Relaxed structures from a DFT study of CO adsorbed on Ru(0001) precovered with 4.9 I per nm²

They can include metastable forms and reference structures, such as a clean host or a free molecule. Learned potentials proposed many of the starting structures, and made any amorphous part.

A slab (CI5ORu64), relaxed in rev-vdW-DF2 with the first 32 atoms held:
71
Lattice="10.8425 0 0 -5.4212 9.3898 0 0 0 22.5" pbc="T T F"
Ru 0 1.565 6
Ru 2.711 1.565 6
Ru 5.421 1.565 6
Ru 8.132 1.565 6
Ru -1.355 3.912 6
Ru 1.355 3.912 6
Ru 4.066 3.912 6
Ru 6.777 3.912 6
Ru -2.711 6.26 6
Ru 0 6.26 6
Ru 2.711 6.26 6
Ru 5.421 6.26 6
Ru -4.066 8.607 6
Ru -1.355 8.607 6
Ru 1.355 8.607 6
Ru 4.066 8.607 6
Ru 1.355 0.783 8.138
Ru 4.066 0.783 8.138
Ru 6.777 0.783 8.138
Ru 9.487 0.783 8.138
Ru 0 3.13 8.138
Ru 2.711 3.13 8.138
Ru 5.421 3.13 8.138
Ru 8.132 3.13 8.138
Ru -1.355 5.477 8.138
Ru 1.355 5.477 8.138
Ru 4.066 5.477 8.138
Ru 6.777 5.477 8.138
Ru -2.711 7.825 8.138
Ru 0 7.825 8.138
Ru 2.711 7.825 8.138
Ru 5.421 7.825 8.138
Ru -0.001 1.572 10.27
Ru 2.717 1.561 10.264
Ru 5.432 1.563 10.27
Ru 8.128 1.561 10.262
Ru -1.349 3.903 10.263
Ru 1.363 3.911 10.263
Ru 4.07 3.91 10.277
Ru 6.783 3.911 10.261
Ru -2.709 6.25 10.268
Ru 0.01 6.258 10.273
Ru 2.713 6.27 10.265
Ru 5.427 6.256 10.271
Ru -4.064 8.607 10.266
Ru -1.354 8.607 10.267
Ru 1.371 8.605 10.275
Ru 4.065 8.598 10.279
Ru 1.357 0.778 12.314
Ru 4.065 0.784 12.319
Ru 6.779 0.766 12.348
Ru 9.479 0.768 12.322
Ru 2.7 3.13 12.321
Ru 5.431 3.108 12.338
Ru 0.028 3.151 12.332
Ru -1.354 5.485 12.313
Ru 1.379 5.487 12.333
Ru 4.078 5.501 12.325
Ru 6.76 5.479 12.333
Ru -2.703 7.82 12.32
Ru 0.011 7.806 12.323
Ru 2.7 7.822 12.322
Ru 5.42 7.833 12.329
Ru 8.15 3.132 12.422
C 8.398 3.182 14.284
I -0.001 0.077 14.573
I 5.356 1.406 14.596
I 1.414 3.938 14.587
I -1.391 7.012 14.57
I 5.4 5.423 14.691
O 8.541 3.215 15.439

A slab (CI5ORu64), relaxed in rev-vdW-DF2 with the first 32 atoms held:
71
Lattice="10.8425 0 0 -5.4212 9.3898 0 0 0 22.5" pbc="T T F"
Ru 0 1.565 6
Ru 2.711 1.565 6
Ru 5.421 1.565 6
Ru 8.132 1.565 6
Ru -1.355 3.912 6
Ru 1.355 3.912 6
Ru 4.066 3.912 6
Ru 6.777 3.912 6
Ru -2.711 6.26 6
Ru 0 6.26 6
Ru 2.711 6.26 6
Ru 5.421 6.26 6
Ru -4.066 8.607 6
Ru -1.355 8.607 6
Ru 1.355 8.607 6
Ru 4.066 8.607 6
Ru 1.355 0.783 8.138
Ru 4.066 0.783 8.138
Ru 6.777 0.783 8.138
Ru 9.487 0.783 8.138
Ru 0 3.13 8.138
Ru 2.711 3.13 8.138
Ru 5.421 3.13 8.138
Ru 8.132 3.13 8.138
Ru -1.355 5.477 8.138
Ru 1.355 5.477 8.138
Ru 4.066 5.477 8.138
Ru 6.777 5.477 8.138
Ru -2.711 7.825 8.138
Ru 0 7.825 8.138
Ru 2.711 7.825 8.138
Ru 5.421 7.825 8.138
Ru -0.001 1.572 10.27
Ru 2.717 1.561 10.264
Ru 5.432 1.563 10.27
Ru 8.128 1.561 10.262
Ru -1.349 3.903 10.263
Ru 1.363 3.911 10.263
Ru 4.07 3.91 10.277
Ru 6.783 3.911 10.261
Ru -2.709 6.25 10.267
Ru 0.01 6.258 10.273
Ru 2.713 6.27 10.265
Ru 5.427 6.257 10.271
Ru -4.064 8.607 10.266
Ru -1.354 8.607 10.266
Ru 1.371 8.605 10.275
Ru 4.065 8.598 10.279
Ru 1.357 0.778 12.314
Ru 4.065 0.784 12.319
Ru 6.779 0.766 12.348
Ru 9.48 0.768 12.322
Ru 2.7 3.13 12.322
Ru 5.431 3.108 12.338
Ru 0.028 3.151 12.332
Ru -1.354 5.485 12.312
Ru 1.379 5.487 12.333
Ru 4.078 5.501 12.325
Ru 6.76 5.479 12.333
Ru -2.703 7.82 12.32
Ru 0.012 7.806 12.322
Ru 2.7 7.822 12.322
Ru 5.42 7.833 12.329
Ru 8.149 3.132 12.422
C 8.397 3.18 14.284
I 0 0.078 14.573
I 5.356 1.408 14.595
I 1.414 3.939 14.588
I -1.389 7.013 14.57
I 5.401 5.427 14.69
O 8.54 3.212 15.438

A slab (CI5ORu64), relaxed in rev-vdW-DF2 with the first 32 atoms held:
71
Lattice="10.8425 0 0 -5.4212 9.3898 0 0 0 22.5" pbc="T T F"
Ru 0 1.565 6
Ru 2.711 1.565 6
Ru 5.421 1.565 6
Ru 8.132 1.565 6
Ru -1.355 3.912 6
Ru 1.355 3.912 6
Ru 4.066 3.912 6
Ru 6.777 3.912 6
Ru -2.711 6.26 6
Ru 0 6.26 6
Ru 2.711 6.26 6
Ru 5.421 6.26 6
Ru -4.066 8.607 6
Ru -1.355 8.607 6
Ru 1.355 8.607 6
Ru 4.066 8.607 6
Ru 1.355 0.783 8.138
Ru 4.066 0.783 8.138
Ru 6.777 0.783 8.138
Ru 9.487 0.783 8.138
Ru 0 3.13 8.138
Ru 2.711 3.13 8.138
Ru 5.421 3.13 8.138
Ru 8.132 3.13 8.138
Ru -1.355 5.477 8.138
Ru 1.355 5.477 8.138
Ru 4.066 5.477 8.138
Ru 6.777 5.477 8.138
Ru -2.711 7.825 8.138
Ru 0 7.825 8.138
Ru 2.711 7.825 8.138
Ru 5.421 7.825 8.138
Ru 0.007 1.56 10.27
Ru 2.708 1.565 10.264
Ru 5.421 1.568 10.265
Ru 8.151 1.56 10.267
Ru -1.356 3.904 10.277
Ru 1.362 3.91 10.262
Ru 4.068 3.906 10.258
Ru 6.783 3.907 10.263
Ru -2.707 6.263 10.264
Ru 0.008 6.255 10.275
Ru 2.715 6.252 10.27
Ru 5.422 6.257 10.276
Ru -4.06 8.608 10.272
Ru -1.351 8.598 10.275
Ru 1.364 8.605 10.264
Ru 4.067 8.613 10.272
Ru 1.349 0.774 12.338
Ru 4.084 0.775 12.314
Ru 6.796 0.769 12.317
Ru 9.483 0.796 12.315
Ru -0.015 3.118 12.336
Ru 5.436 3.146 12.32
Ru 8.122 3.112 12.341
Ru -1.351 5.481 12.311
Ru 1.35 5.471 12.339
Ru 4.053 5.484 12.328
Ru 6.785 5.463 12.319
Ru -2.715 7.821 12.331
Ru 0.007 7.833 12.318
Ru 2.726 7.828 12.331
Ru 5.436 7.842 12.33
Ru 2.724 3.118 12.432
C 2.878 2.94 14.295
I 6.738 3.934 14.587
I -0.142 4.687 14.579
I -3.966 8.65 14.6
I 0.044 9.363 14.567
I 3.395 6.675 14.687
O 2.973 2.837 15.45

A slab (CI5ORu64), relaxed in rev-vdW-DF2 with the first 32 atoms held:
71
Lattice="10.8425 0 0 -5.4212 9.3898 0 0 0 22.5" pbc="T T F"
Ru 0 1.565 6
Ru 2.711 1.565 6
Ru 5.421 1.565 6
Ru 8.132 1.565 6
Ru -1.355 3.912 6
Ru 1.355 3.912 6
Ru 4.066 3.912 6
Ru 6.777 3.912 6
Ru -2.711 6.26 6
Ru 0 6.26 6
Ru 2.711 6.26 6
Ru 5.421 6.26 6
Ru -4.066 8.607 6
Ru -1.355 8.607 6
Ru 1.355 8.607 6
Ru 4.066 8.607 6
Ru 1.355 0.783 8.138
Ru 4.066 0.783 8.138
Ru 6.777 0.783 8.138
Ru 9.487 0.783 8.138
Ru 0 3.13 8.138
Ru 2.711 3.13 8.138
Ru 5.421 3.13 8.138
Ru 8.132 3.13 8.138
Ru -1.355 5.477 8.138
Ru 1.355 5.477 8.138
Ru 4.066 5.477 8.138
Ru 6.777 5.477 8.138
Ru -2.711 7.825 8.138
Ru 0 7.825 8.138
Ru 2.711 7.825 8.138
Ru 5.421 7.825 8.138
Ru 0.007 1.555 10.272
Ru 2.711 1.554 10.28
Ru 5.432 1.575 10.264
Ru 8.135 1.562 10.278
Ru -1.341 3.914 10.274
Ru 1.356 3.911 10.27
Ru 4.078 3.903 10.273
Ru 6.775 3.909 10.275
Ru -2.709 6.256 10.267
Ru 0.001 6.26 10.274
Ru 2.722 6.26 10.269
Ru 5.424 6.263 10.256
Ru -4.062 8.606 10.266
Ru -1.34 8.6 10.273
Ru 1.358 8.605 10.264
Ru 4.074 8.604 10.256
Ru 4.081 0.792 12.317
Ru 6.768 0.789 12.337
Ru 9.499 0.787 12.321
Ru 0.002 3.118 12.331
Ru 2.726 3.134 12.316
Ru 5.426 3.114 12.319
Ru 8.109 3.145 12.324
Ru -1.36 5.481 12.335
Ru 1.357 5.465 12.323
Ru 4.068 5.453 12.319
Ru 6.767 5.47 12.312
Ru -2.688 7.833 12.321
Ru 0.023 7.822 12.339
Ru 2.708 7.841 12.318
Ru 1.354 0.78 12.364
Ru 5.413 7.806 12.427
C 5.283 7.589 14.286
I 2.748 4.644 14.572
I 8.032 4.804 14.579
I 1.443 8.623 14.587
I -2.439 9.287 14.608
I -0.428 1.796 14.665
O 5.207 7.467 15.442

A slab (CI5ORu64), relaxed in rev-vdW-DF2 with the first 32 atoms held:
71
Lattice="10.8425 0 0 -5.4212 9.3898 0 0 0 22.5" pbc="T T F"
Ru 0 1.565 6
Ru 2.711 1.565 6
Ru 5.421 1.565 6
Ru 8.132 1.565 6
Ru -1.355 3.912 6
Ru 1.355 3.912 6
Ru 4.066 3.912 6
Ru 6.777 3.912 6
Ru -2.711 6.26 6
Ru 0 6.26 6
Ru 2.711 6.26 6
Ru 5.421 6.26 6
Ru -4.066 8.607 6
Ru -1.355 8.607 6
Ru 1.355 8.607 6
Ru 4.066 8.607 6
Ru 1.355 0.783 8.138
Ru 4.066 0.783 8.138
Ru 6.777 0.783 8.138
Ru 9.487 0.783 8.138
Ru 0 3.13 8.138
Ru 2.711 3.13 8.138
Ru 5.421 3.13 8.138
Ru 8.132 3.13 8.138
Ru -1.355 5.477 8.138
Ru 1.355 5.477 8.138
Ru 4.066 5.477 8.138
Ru 6.777 5.477 8.138
Ru -2.711 7.825 8.138
Ru 0 7.825 8.138
Ru 2.711 7.825 8.138
Ru 5.421 7.825 8.138
Ru 4.078 8.594 10.247
Ru 0.008 1.558 10.263
Ru 2.718 1.551 10.274
Ru 5.429 1.573 10.269
Ru 8.127 1.559 10.266
Ru -1.343 3.911 10.262
Ru 1.355 3.908 10.264
Ru 4.089 3.911 10.276
Ru 6.76 3.915 10.281
Ru -2.713 6.251 10.279
Ru 0.004 6.267 10.27
Ru 2.725 6.251 10.279
Ru 5.425 6.267 10.281
Ru -4.061 8.596 10.262
Ru -1.335 8.605 10.269
Ru 1.352 8.609 10.259
Ru 4.079 0.787 12.331
Ru 6.77 0.79 12.338
Ru 9.495 0.773 12.303
Ru -0.004 3.11 12.322
Ru 2.727 3.13 12.31
Ru 5.422 3.097 12.33
Ru 8.111 3.142 12.311
Ru -1.346 5.47 12.319
Ru 1.351 5.457 12.314
Ru -2.686 7.841 12.317
Ru 0.025 7.827 12.342
Ru 2.716 7.843 12.311
Ru 1.338 0.773 12.354
Ru 4.053 5.465 12.441
Ru 6.782 5.475 12.436
Ru 5.414 7.856 12.35
C 5.409 6.398 13.802
I -0.255 1.606 14.614
I 2.567 4.577 14.59
I -2.596 4.675 14.586
I 1.516 8.62 14.584
I -2.307 9.133 14.653
O 5.399 6.536 14.996
